Relaxed structures: Fm-3m CoSi2(110) on Cmcm NaAlF4(010)

3 cells of CoSi2(110) on 3 of NaAlF4(010), with [1-1-2] along [10-1]; the film is strained by −1.8% and −3.9% in the plane and +2.3% along its normal. The learned potential PET-MAD placed the film on the substrate, for up to three pairs of terminations. DFT then relaxed up to 6 Å on each side of the interface, with the rest of the substrate held and the rest of the film rigid, and the same atoms of each slab alone.

The interface (18 Al, 21 Co, 72 F, 18 Na and 42 Si atoms), relaxed in r2SCAN+rVV10:
171
Lattice="3.6063 5.2148 0 -7.2127 5.2148 0 0 0 48" pbc="T T F"
F -0.002 0.036 6.868
F -0.001 2.583 6.878
Na -5.412 3.917 6.86
Na -1.806 3.917 6.86
Na 1.801 3.917 6.86
F -3.608 5.251 6.868
F -0.002 5.251 6.868
F -3.607 7.798 6.878
F -0.001 7.798 6.878
Al 0 1.304 8.083
Al -3.607 6.519 8.083
Al 0 6.519 8.083
F -5.41 6.516 8.177
F -1.804 6.516 8.177
F 1.802 6.516 8.177
F -0.002 2.602 9.389
F -3.607 5.211 9.381
F 0 5.211 9.381
F -3.609 7.816 9.389
F -0.002 7.816 9.389
F -3.607 10.426 9.381
F -5.409 3.912 10.591
F -1.803 3.912 10.591
F 1.803 3.912 10.591
Al -3.606 3.911 10.657
Al 0.001 3.911 10.657
Al -3.606 9.126 10.657
F -3.606 2.666 11.919
F 0 2.666 11.919
F -3.606 5.156 11.919
F 0 5.156 11.919
F -3.606 7.881 11.919
F -3.606 10.371 11.919
Na -1.803 1.304 12.273
Na -5.41 6.519 12.273
Na -1.803 6.519 12.273
Na -3.606 3.911 13.887
Na 0 3.911 13.887
Na -3.606 9.126 13.887
F -1.803 2.549 14.241
F -5.41 5.274 14.241
F -1.803 5.273 14.241
F 1.803 5.273 14.241
F -5.41 7.764 14.241
F -1.803 7.764 14.241
Al -1.803 1.304 15.505
Al -5.41 6.519 15.505
Al -1.803 6.519 15.505
F 0 1.304 15.568
F -3.606 6.518 15.568
F 0 6.518 15.568
F -1.803 2.607 16.771
F 1.803 2.607 16.771
F -5.41 5.215 16.771
F -1.803 5.215 16.771
F 1.803 5.215 16.771
F -1.803 7.822 16.771
Al -5.41 3.911 18.038
F -3.606 3.911 17.975
Al -1.803 3.911 18.038
F 0 3.911 17.975
Al 1.803 3.911 18.038
F -3.606 9.126 17.975
F -1.803 2.666 19.302
F 1.803 2.666 19.302
F -5.41 5.156 19.302
F -1.803 5.156 19.302
F 1.803 5.156 19.302
F -1.803 7.881 19.302
Na 0 1.304 19.655
Na -3.606 6.518 19.655
Na 0 6.518 19.655
Na -5.41 3.911 21.27
Na -1.803 3.911 21.27
Na 1.803 3.911 21.27
F 0 0.059 21.624
F 0 2.549 21.624
F -3.606 5.273 21.624
F 0 5.273 21.624
F -3.606 7.764 21.624
F 0 7.764 21.624
F -1.802 1.303 22.944
Al -0.002 1.306 22.886
F -5.412 6.51 22.948
Al -3.608 6.519 22.882
Al 0.004 6.519 22.887
F -1.802 6.523 22.959
F -3.593 2.629 24.124
F 3.598 5.214 24.149
F -3.631 7.828 24.147
F 0.012 2.62 24.154
F -3.599 5.229 24.161
F 0.002 5.239 24.193
F -1.801 9.115 25.319
Al -3.604 3.895 25.44
F -1.799 3.927 25.361
F 1.799 3.917 25.393
Al -3.604 9.133 25.446
Al -0.003 3.906 25.474
Na -5.381 6.53 26.576
Na -1.823 6.489 26.55
F -0.005 7.812 26.613
F -3.586 7.856 26.641
F -3.576 10.403 26.648
F -0.001 2.616 26.667
F -0.024 5.149 26.73
F -3.624 5.152 26.655
Na 1.805 6.481 26.946
Co -0.517 5.425 29.619
Co 0.66 1.966 29.656
Si -1.21 3.246 29.739
Si 1.353 4.138 29.737
Si 0.138 7.621 29.738
Co -1.736 8.906 29.676
Si -3.599 10.204 29.736
Si -4.7 5.88 29.763
Si -2.38 6.72 29.766
Si -0.496 1.525 31.582
Si -4.172 4.119 31.587
Si -1.689 4.997 31.567
Si 0.633 5.864 31.565
Si -5.377 7.603 31.582
Si -2.904 8.482 31.588
Co -2.334 2.826 31.694
Co 2.47 4.563 31.692
Co -3.534 6.298 31.678
Co 0.673 1.955 33.529
Co -0.53 5.43 33.52
Co -1.733 8.907 33.529
Si -1.157 3.26 33.563
Si 1.299 4.125 33.565
Si -4.71 5.863 33.558
Si -2.36 6.736 33.558
Si 0.097 7.601 33.561
Si -3.561 10.215 33.56
Si -0.503 1.516 35.472
Co -2.333 2.824 35.472
Si -4.163 4.13 35.472
Co 2.476 4.562 35.472
Si -1.705 4.993 35.472
Si 0.646 5.868 35.472
Co -3.535 6.3 35.472
Si -5.365 7.606 35.472
Si -2.907 8.469 35.472
Co 0.672 1.952 37.411
Si -1.151 3.263 37.355
Si 1.294 4.119 37.352
Co -0.53 5.429 37.411
Si -4.717 5.857 37.352
Si -2.353 6.739 37.355
Si 0.092 7.595 37.352
Co -1.732 8.905 37.411
Si -3.555 10.216 37.355
Co -2.34 2.823 39.226
Co 2.468 4.561 39.226
Co -3.542 6.299 39.226
Si -0.503 1.519 39.329
Si -4.172 4.129 39.335
Si -1.705 4.996 39.329
Si 0.636 5.867 39.335
Si -5.375 7.605 39.335
Si -2.907 8.472 39.329
Co 0.661 1.955 41.217
Si -1.186 3.255 41.173
Si 1.312 4.133 41.168
Co -0.541 5.431 41.217
Si -4.699 5.871 41.168
Si -2.388 6.731 41.173
Si 0.11 7.609 41.168
Co -1.743 8.908 41.217
Si -3.59 10.208 41.173

The strained slab of Fm-3m CoSi2(110) alone (21 Co and 42 Si atoms), relaxed in r2SCAN+rVV10:
63
Lattice="3.6063 5.2148 0 -7.2127 5.2148 0 0 0 25.6" pbc="T T F"
Co 0.674 1.947 6.987
Co -0.528 5.424 6.987
Co -1.73 8.9 6.987
Si -1.19 3.239 7.065
Si 1.337 4.132 7.065
Si -4.673 5.87 7.065
Si -2.392 6.715 7.065
Si 0.135 7.609 7.065
Si -3.594 10.192 7.065
Si -0.491 1.517 8.907
Si -4.17 4.115 8.906
Si -1.693 4.994 8.907
Si 0.638 5.854 8.906
Si -5.372 7.592 8.906
Si -2.895 8.47 8.907
Co -2.331 2.816 9.009
Co 2.478 4.555 9.009
Co -3.533 6.293 9.009
Co 0.676 1.947 10.856
Si -1.155 3.253 10.885
Si 1.304 4.118 10.886
Co -0.526 5.424 10.856
Si -4.707 5.856 10.886
Si -2.357 6.729 10.885
Si 0.102 7.595 10.886
Co -1.729 8.9 10.856
Si -3.559 10.206 10.885
Si -0.499 1.51 12.8
Co -2.329 2.817 12.799
Si -4.16 4.123 12.799
Co 2.479 4.555 12.799
Si -1.701 4.986 12.8
Si 0.649 5.861 12.799
Co -3.531 6.293 12.799
Si -5.362 7.6 12.799
Si -2.904 8.463 12.8
Co 0.675 1.945 14.739
Si -1.148 3.256 14.683
Si 1.297 4.112 14.679
Co -0.527 5.422 14.739
Si -4.714 5.851 14.679
Si -2.35 6.733 14.683
Si 0.095 7.589 14.679
Co -1.729 8.898 14.739
Si -3.552 10.209 14.683
Co -2.337 2.816 16.553
Co 2.471 4.555 16.553
Co -3.539 6.293 16.553
Si -0.5 1.512 16.657
Si -4.169 4.122 16.662
Si -1.702 4.989 16.657
Si 0.639 5.86 16.662
Si -5.371 7.598 16.662
Si -2.904 8.466 16.657
Co 0.665 1.948 18.544
Si -1.183 3.248 18.5
Si 1.315 4.126 18.496
Co -0.537 5.425 18.544
Si -4.695 5.864 18.496
Si -2.385 6.725 18.5
Si 0.113 7.602 18.496
Co -1.74 8.901 18.544
Si -3.587 10.201 18.5
